Relaxed structures: Hf6GaSb2

In Hf6GaSb2, a fraction x of the Hf atoms was replaced by Zr. Every composition used one cell of 9 atoms with 6 of these sites, and the atoms and the lattice relaxed.

Hf6GaSb2 (P-62m), relaxed in PBEsol (our DFT code):
{"group": "P-62m", "cell": {"a": 7.477, "c": 3.828}, "sites": [["Ga", "1a", 0, 0, 0], ["Hf", "3f", 0, 0.3999, 0], ["Hf", "3g", 0, 0.7551, 0.5], ["Sb", "2d", "1/3", "2/3", 0.5]]}

Hf6GaSb2 (P-62m), relaxed in BEEF-vdW (VASP):
{"group": "P-62m", "cell": {"a": 7.565, "c": 3.873}, "sites": [["Ga", "1a", 0, 0, 0], ["Hf", "3f", 0, 0.3998, 0], ["Hf", "3g", 0, 0.7552, 0.5], ["Sb", "2d", "1/3", "2/3", 0.5]]}

Hf6GaSb2 (P-62m), relaxed in HSE06 (our DFT code):
{"group": "P-62m", "cell": {"a": 7.515, "c": 3.894}, "sites": [["Ga", "1a", 0, 0, 0], ["Hf", "3f", 0, 0.4007, 0], ["Hf", "3g", 0, 0.7567, 0.5], ["Sb", "2d", "1/3", "2/3", 0.5]]}

Hf6GaSb2 (P-62m), relaxed in HISS (our DFT code):
{"group": "P-62m", "cell": {"a": 7.49, "c": 3.891}, "sites": [["Ga", "1a", 0, 0, 0], ["Hf", "3f", 0, 0.401, 0], ["Hf", "3g", 0, 0.7572, 0.5], ["Sb", "2d", "1/3", "2/3", 0.5]]}

Hf4Zr2GaSb2 (Amm2), relaxed in PBEsol (our DFT code):
{"group": "Amm2", "cell": {"a": 3.848, "b": 12.973, "c": 7.505}, "sites": [["Ga", "2a", 0, 0, 0.9998], ["Hf", "2a", 0, 0, 0.4], ["Hf", "2b", 0.5, 0, 0.7562], ["Hf", "4e", 0.5, 0.1217, 0.1231], ["Sb", "4e", 0.5, 0.1663, 0.5002], ["Zr", "4d", 0, 0.2011, 0.7987]]}

Hf4Zr2GaSb2 (Amm2), relaxed in BEEF-vdW (VASP):
{"group": "Amm2", "cell": {"a": 3.897, "b": 13.125, "c": 7.595}, "sites": [["Ga", "2a", 0, 0, 0.9998], ["Hf", "2a", 0, 0, 0.3997], ["Hf", "2b", 0.5, 0, 0.7565], ["Hf", "4e", 0.5, 0.1216, 0.1231], ["Sb", "4e", 0.5, 0.1662, 0.5002], ["Zr", "4d", 0, 0.2011, 0.7987]]}

Hf4Zr2GaSb2 (Amm2), relaxed in HISS (our DFT code):
{"group": "Amm2", "cell": {"a": 3.91, "b": 12.993, "c": 7.516}, "sites": [["Ga", "2a", 0, 0, 0.0001], ["Hf", "2a", 0, 0, 0.599], ["Hf", "2b", 0.5, 0, 0.2415], ["Hf", "4e", 0.5, 0.121, 0.8782], ["Sb", "4e", 0.5, 0.1662, 0.4998], ["Zr", "4d", 0, 0.2013, 0.2017]]}

Hf2Zr4GaSb2 (Amm2), relaxed in PBEsol (our DFT code):
{"group": "Amm2", "cell": {"a": 3.859, "b": 13.034, "c": 7.538}, "sites": [["Ga", "2a", 0, 0, 0.9995], ["Hf", "4e", 0.5, 0.1218, 0.8768], ["Sb", "4e", 0.5, 0.1674, 0.5002], ["Zr", "2a", 0, 0, 0.5984], ["Zr", "2b", 0.5, 0, 0.2451], ["Zr", "4d", 0, 0.2013, 0.2015]]}

Hf2Zr4GaSb2 (Amm2), relaxed in BEEF-vdW (VASP):
{"group": "Amm2", "cell": {"a": 3.91, "b": 13.191, "c": 7.629}, "sites": [["Ga", "2a", 0, 0, 0.9995], ["Hf", "4e", 0.5, 0.1216, 0.8769], ["Sb", "4e", 0.5, 0.1674, 0.5001], ["Zr", "2a", 0, 0, 0.5987], ["Zr", "2b", 0.5, 0, 0.2449], ["Zr", "4d", 0, 0.2013, 0.2014]]}

Hf2Zr4GaSb2 (Amm2), relaxed in HSE06 (our DFT code):
{"group": "Amm2", "cell": {"a": 3.919, "b": 13.091, "c": 7.564}, "sites": [["Ga", "2a", 0, 0, 0], ["Hf", "4e", 0.5, 0.1211, 0.8777], ["Sb", "4e", 0.5, 0.1673, 0.5], ["Zr", "2a", 0, 0, 0.5975], ["Zr", "2b", 0.5, 0, 0.2436], ["Zr", "4d", 0, 0.2015, 0.2018]]}

Hf2Zr4GaSb2 (Amm2), relaxed in HISS (our DFT code):
{"group": "Amm2", "cell": {"a": 3.922, "b": 13.053, "c": 7.543}, "sites": [["Ga", "2a", 0, 0, 0.9997], ["Hf", "4e", 0.5, 0.1208, 0.878], ["Sb", "4e", 0.5, 0.1674, 0.5001], ["Zr", "2a", 0, 0, 0.5976], ["Zr", "2b", 0.5, 0, 0.243], ["Zr", "4d", 0, 0.2015, 0.2018]]}

HfZr5GaSb2 (Amm2), relaxed in PBEsol (our DFT code):
{"group": "Amm2", "cell": {"a": 3.861, "b": 13.095, "c": 7.549}, "sites": [["Ga", "2a", 0, 0, 0.0006], ["Hf", "2b", 0.5, 0, 0.2448], ["Sb", "4e", 0.5, 0.166, 0.4998], ["Zr", "2a", 0, 0, 0.5967], ["Zr", "4d", 0, 0.201, 0.2009], ["Zr", "4e", 0.5, 0.1231, 0.8782]]}

HfZr5GaSb2 (Amm2), relaxed in BEEF-vdW (VASP):
{"group": "Amm2", "cell": {"a": 3.912, "b": 13.255, "c": 7.641}, "sites": [["Ga", "2a", 0, 0, 0.0006], ["Hf", "2b", 0.5, 0, 0.2446], ["Sb", "4e", 0.5, 0.166, 0.4999], ["Zr", "2a", 0, 0, 0.5968], ["Zr", "4d", 0, 0.2009, 0.2008], ["Zr", "4e", 0.5, 0.1231, 0.8783]]}

HfZr5GaSb2 (Amm2), relaxed in HISS (our DFT code):
{"group": "Amm2", "cell": {"a": 3.923, "b": 13.102, "c": 7.559}, "sites": [["Ga", "2a", 0, 0, 0.9998], ["Hf", "2b", 0.5, 0, 0.7574], ["Sb", "4e", 0.5, 0.1659, 0.5001], ["Zr", "2a", 0, 0, 0.4034], ["Zr", "4d", 0, 0.2013, 0.7988], ["Zr", "4e", 0.5, 0.122, 0.1208]]}

Zr6GaSb2 (P-62m), relaxed in PBEsol (our DFT code):
{"group": "P-62m", "cell": {"a": 7.578, "c": 3.862}, "sites": [["Ga", "1a", 0, 0, 0], ["Sb", "2d", "1/3", "2/3", 0.5], ["Zr", "3f", 0, 0.4024, 0], ["Zr", "3g", 0, 0.7538, 0.5]]}

Zr6GaSb2 (P-62m), relaxed in BEEF-vdW (VASP):
{"group": "P-62m", "cell": {"a": 7.672, "c": 3.914}, "sites": [["Ga", "1a", 0, 0, 0], ["Sb", "2d", "1/3", "2/3", 0.5], ["Zr", "3f", 0, 0.4022, 0], ["Zr", "3g", 0, 0.7539, 0.5]]}

Zr6GaSb2 (P-62m), relaxed in HSE06 (our DFT code):
{"group": "P-62m", "cell": {"a": 7.6, "c": 3.922}, "sites": [["Ga", "1a", 0, 0, 0], ["Sb", "2d", "1/3", "2/3", 0.5], ["Zr", "3f", 0, 0.4028, 0], ["Zr", "3g", 0, 0.7556, 0.5]]}

Zr6GaSb2 (P-62m), relaxed in HISS (our DFT code):
{"group": "P-62m", "cell": {"a": 7.583, "c": 3.926}, "sites": [["Ga", "1a", 0, 0, 0], ["Sb", "2d", "1/3", "2/3", 0.5], ["Zr", "3f", 0, 0.4031, 0], ["Zr", "3g", 0, 0.7562, 0.5]]}
